Relaxed structures from a DFT study of interstitial Cl in amorphous Ga-Zn oxide (Ga:Zn = 5:1)

They can include metastable forms and reference structures, such as a clean host or a free molecule. Learned potentials proposed many of the starting structures, and made any amorphous part.

A periodic cell (ClGa60O102Zn12, charge -1), relaxed in r2SCAN:
175
Lattice="12.7669 0 0 0 12.7669 0 0 0 12.7669" pbc="T T T"
O 5.464 11.587 0.012
O 12.34 12.319 0.093
O 7.634 0.549 0.248
Ga 3.708 7.096 0.164
O 2.819 0.306 0.299
O 0.584 2.259 0.279
O 11.028 3.89 0.285
O 0.78 5.327 0.348
O 11.999 9.242 0.311
Ga 5.903 9.86 0.338
Ga 11.786 1.255 0.447
Ga 1.195 9.014 0.542
Ga 1.391 11.837 0.494
Ga 7.193 2.327 0.591
O 10.681 6.55 0.903
O 4.663 8.611 0.943
O 5.927 4.041 1.008
Zn 11.113 11.024 0.974
O 2.837 3.188 1.097
O 7.586 9.814 1.115
O 8.151 6.019 1.329
Zn 4.413 12.573 1.31
Ga 1.953 1.587 1.391
Zn 8.258 11.856 1.389
O 3.056 6.201 1.652
O 1.927 10.334 1.661
Ga 4.487 3.173 1.845
Ga 11.488 8.095 1.796
O 0.587 7.765 1.886
O 1.147 0.136 2.144
Ga 11.244 3.613 2.084
Ga 1.123 5.994 2.053
O 5.089 1.47 2.159
O 11.116 1.776 2.156
O 10.034 9.254 2.232
Ga 6.718 5.292 2.251
O 7.838 2.28 2.38
Ga 9.671 6.175 2.628
O 9.769 12.017 2.637
O 12.719 4.447 2.743
Ga 4.946 8.241 2.739
Ga 8.195 8.933 2.71
O 5.411 6.48 2.833
O 12.053 10.826 2.769
O 9.824 4.366 2.983
O 4.358 11.375 2.96
O 7.029 12.211 2.955
Ga 6.614 1.18 3.215
Ga 2.811 10.414 3.26
Ga 3.695 5.745 3.4
O 11.26 6.999 3.355
O 6.349 9.202 3.356
O 4.356 4.008 3.508
Ga 0.326 12.094 3.521
Ga 10.313 0.738 3.556
O 8.474 7.254 3.591
O 3.474 8.737 3.742
Ga 10.421 10.514 3.741
Ga 5.984 10.97 3.738
O 7.037 4.377 3.828
O 1.794 5.671 3.799
Cl 1.967 2.2 3.918
Ga 8.604 3.344 3.974
O 11.984 0.502 4.415
Ga 0.693 4.026 4.391
O 8.705 9.679 4.463
O 1.734 11.34 4.505
O 9.158 1.658 4.666
O 6.209 1.833 4.894
Ga 5.537 3.631 4.905
Ga 11.76 7.773 4.914
O 11.517 9.573 5.028
O 3.819 6.37 5.194
O 11.962 3.201 5.279
Ga 8.721 7.982 5.383
O 10.085 11.638 5.408
O 6.56 11.098 5.49
O 9.112 4.117 5.679
Ga 1.988 6.271 5.728
Zn 3.807 8.449 5.68
O 0.493 7.337 5.783
Ga 12.259 1.424 6.014
O 1.568 4.492 6.019
O 10.329 7.215 6.014
Ga 8.453 10.969 6.049
O 3.762 10.383 6.087
O 4.157 2.678 6.241
O 7.406 7.102 6.316
Ga 2.103 11.139 6.342
O 6.108 4.475 6.427
Ga 11.643 10.887 6.381
Ga 10.665 3.723 6.5
Zn 7.918 5.244 6.603
Zn 5.227 6.131 6.619
Zn 8.651 1.345 6.682
Ga 5.566 1.56 6.678
Ga 2.462 3.066 6.841
Ga 5.303 11.029 6.802
O 1.125 1.8 6.86
O 0.709 10.075 6.883
O 12.355 12.536 6.979
O 5.055 8.049 7.104
O 8.461 9.342 7.08
O 2.517 7.588 7.175
O 10.618 1.946 7.258
O 8.175 12.297 7.386
O 5.059 12.736 7.429
O 7.03 2.095 7.622
Ga 0.87 8.389 7.61
Ga 6.801 8.45 7.599
Ga 10.948 6.774 7.702
O 2.468 12.371 7.655
O 11.096 4.938 7.797
O 10.857 10.398 7.952
Ga 0.896 0.37 8.23
O 6.104 10.199 8.237
O 2.52 3.723 8.535
O 8.052 4.896 8.543
O 4.663 5.812 8.501
O 12.435 7.37 8.454
Zn 6.523 3.727 8.553
Ga 3.702 7.402 8.634
Ga 9.562 9.349 8.784
O 9.678 7.455 8.895
Ga 3.937 12.577 8.944
Ga 10.992 1.582 9.126
Ga 7.538 11.881 9.074
O 7.005 7.628 9.224
O 0.061 1.63 9.33
O 1.51 8.823 9.482
Ga 11.585 11.204 9.487
O 0.57 11.677 9.512
Ga 3.6 4.767 9.614
Ga 8.32 6.349 9.556
Zn 1.152 3.15 9.706
Zn 11.279 4.554 9.658
O 3.508 10.945 9.727
O 3.423 1.288 9.769
O 2.528 6.304 9.822
O 8.404 10.383 9.775
O 10.554 12.696 9.834
O 10.179 2.973 9.941
O 4.472 8.406 9.97
Ga 5.203 10.133 9.951
O 5.783 11.992 10.004
O 5.267 3.793 10.159
Ga 1.799 10.477 10.206
O 10.96 9.706 10.3
O 7.925 0.337 10.454
Ga 1.269 7.336 10.6
O 0.052 4.313 10.849
Ga 5.962 7.502 10.785
Ga 4.244 2.357 10.947
O 2.818 3.619 11.162
O 10.074 5.346 11.223
O 7.498 6.233 11.27
O 12.338 7.065 11.306
Ga 9.452 0.053 11.427
O 6.359 9.312 11.384
Ga 6.378 0.101 11.644
Ga 11.192 8.48 11.569
Ga 9.758 3.309 11.736
Zn 6.305 4.652 11.75
Zn 8.488 9.825 11.694
O 4.968 6.322 11.863
O 9.409 8.135 11.886
O 1.474 10.452 11.988
O 5.51 1.716 12.088
O 7.97 3.467 12.149
O 10.267 1.501 12.207
Ga 11.849 5.435 12.247
O 2.179 7.837 12.22
Ga 1.487 3.792 12.442
Ga 9.022 6.414 12.464
O 9.507 11.327 12.511

A periodic cell (ClGa60O102Zn12, charge -1), relaxed in HSE06:
175
Lattice="12.7669 0 0 0 12.7669 0 0 0 12.7669" pbc="T T T"
O 5.488 11.589 0.018
O 12.352 12.325 0.13
O 7.647 0.553 0.232
Ga 3.722 7.109 0.179
O 2.822 0.29 0.3
O 0.592 2.252 0.275
O 11.039 3.886 0.294
O 12.001 9.232 0.311
Ga 5.917 9.859 0.333
O 0.782 5.315 0.36
Ga 11.79 1.26 0.454
Ga 1.397 11.83 0.508
Ga 7.201 2.325 0.581
Ga 1.192 9.013 0.551
O 10.681 6.55 0.911
O 5.926 4.047 1.005
O 4.678 8.62 0.952
Zn 11.119 11.018 0.983
O 2.843 3.176 1.091
O 7.598 9.81 1.105
O 8.152 6.012 1.321
Zn 4.422 12.568 1.31
Ga 1.963 1.579 1.373
Zn 8.261 11.865 1.391
O 3.06 6.213 1.657
O 1.924 10.329 1.669
Ga 4.491 3.176 1.839
Ga 11.485 8.091 1.796
O 0.581 7.759 1.882
O 5.091 1.477 2.148
Ga 11.246 3.616 2.091
Ga 1.125 5.995 2.057
O 1.186 0.139 2.164
O 11.12 1.781 2.159
Ga 6.718 5.293 2.246
O 10.046 9.265 2.24
O 7.827 2.283 2.369
Ga 9.672 6.176 2.621
Ga 4.959 8.245 2.744
Ga 8.207 8.944 2.706
O 9.763 12.022 2.654
O 12.708 4.453 2.759
O 5.413 6.484 2.83
O 12.051 10.85 2.783
O 7.017 12.221 2.948
O 9.822 4.37 2.978
O 4.358 11.38 2.968
Ga 6.609 1.187 3.206
O 6.36 9.218 3.336
Ga 2.814 10.421 3.264
Ga 3.695 5.748 3.398
O 11.251 7.013 3.359
O 4.363 4.016 3.497
Ga 0.334 12.11 3.526
Ga 10.315 0.744 3.556
O 8.477 7.262 3.573
O 3.494 8.754 3.742
Ga 5.986 10.976 3.734
O 7.04 4.368 3.815
O 1.797 5.66 3.792
Ga 10.425 10.522 3.751
Cl 1.968 2.213 3.923
Ga 8.61 3.349 3.972
O 11.981 0.509 4.418
Ga 0.692 4.02 4.394
O 8.709 9.671 4.467
O 1.734 11.339 4.508
O 9.154 1.664 4.657
O 6.187 1.829 4.882
Ga 5.538 3.625 4.891
Ga 11.76 7.781 4.915
O 11.522 9.579 5.031
O 3.801 6.38 5.185
O 11.966 3.202 5.3
Ga 8.721 7.976 5.368
O 10.078 11.625 5.419
O 6.557 11.095 5.485
O 9.12 4.121 5.676
Ga 1.979 6.269 5.721
Zn 3.798 8.454 5.687
O 0.498 7.344 5.771
Ga 12.262 1.425 6.016
O 1.568 4.495 6.016
O 10.328 7.226 6.009
O 3.76 10.385 6.097
Ga 8.448 10.961 6.056
O 4.147 2.681 6.238
O 7.417 7.107 6.31
Ga 2.101 11.134 6.343
O 6.097 4.479 6.402
Ga 11.635 10.883 6.39
Ga 10.663 3.722 6.509
Zn 7.904 5.237 6.588
Zn 5.202 6.122 6.608
Zn 8.645 1.339 6.689
Ga 5.547 1.56 6.667
Ga 2.452 3.063 6.836
Ga 5.303 11.036 6.797
O 1.129 1.786 6.854
O 0.71 10.074 6.886
O 12.348 12.534 6.973
O 5.055 8.036 7.095
O 8.45 9.344 7.087
O 2.511 7.586 7.18
O 10.61 1.948 7.268
O 8.16 12.288 7.39
O 5.039 12.738 7.42
O 7.01 2.095 7.604
Ga 0.869 8.391 7.615
Ga 6.794 8.446 7.588
Ga 10.934 6.774 7.694
O 2.456 12.357 7.665
O 11.086 4.942 7.803
O 10.848 10.404 7.962
Ga 0.882 0.353 8.224
O 6.089 10.193 8.227
O 12.412 7.391 8.432
O 2.51 3.71 8.533
O 8.038 4.901 8.534
O 4.638 5.797 8.484
Zn 6.524 3.718 8.554
Ga 3.702 7.392 8.627
Ga 9.556 9.346 8.78
O 9.662 7.452 8.886
Ga 3.929 12.572 8.942
Ga 10.991 1.579 9.131
Ga 7.539 11.867 9.08
O 6.983 7.624 9.215
O 0.058 1.62 9.316
Ga 8.295 6.356 9.534
O 1.5 8.823 9.495
Ga 11.571 11.2 9.498
O 0.557 11.665 9.515
Ga 3.585 4.758 9.602
Zn 1.158 3.125 9.719
Zn 11.277 4.558 9.667
O 3.504 10.951 9.744
O 3.447 1.284 9.773
O 2.534 6.303 9.832
O 8.4 10.37 9.777
O 10.556 12.699 9.848
Ga 5.196 10.131 9.941
O 10.192 2.971 9.954
O 4.468 8.404 9.954
O 5.788 11.981 9.999
O 5.26 3.804 10.161
Ga 1.793 10.479 10.214
O 10.955 9.698 10.302
O 7.926 0.322 10.453
Ga 1.293 7.344 10.619
Ga 5.956 7.514 10.784
Ga 4.254 2.362 10.941
O 0.06 4.301 10.859
O 2.815 3.607 11.161
O 10.095 5.341 11.244
O 7.509 6.237 11.256
O 12.357 7.06 11.31
Ga 9.445 0.062 11.439
O 6.343 9.312 11.378
Ga 6.38 0.099 11.638
Ga 11.204 8.47 11.565
Ga 9.77 3.31 11.746
Zn 8.514 9.823 11.698
Zn 6.312 4.662 11.752
O 4.983 6.346 11.876
O 9.425 8.128 11.892
O 1.471 10.452 11.997
O 5.525 1.719 12.073
O 10.277 1.502 12.211
O 7.982 3.469 12.153
O 2.19 7.843 12.236
Ga 11.858 5.429 12.252
Ga 1.484 3.788 12.438
Ga 9.027 6.411 12.459
O 9.516 11.335 12.514
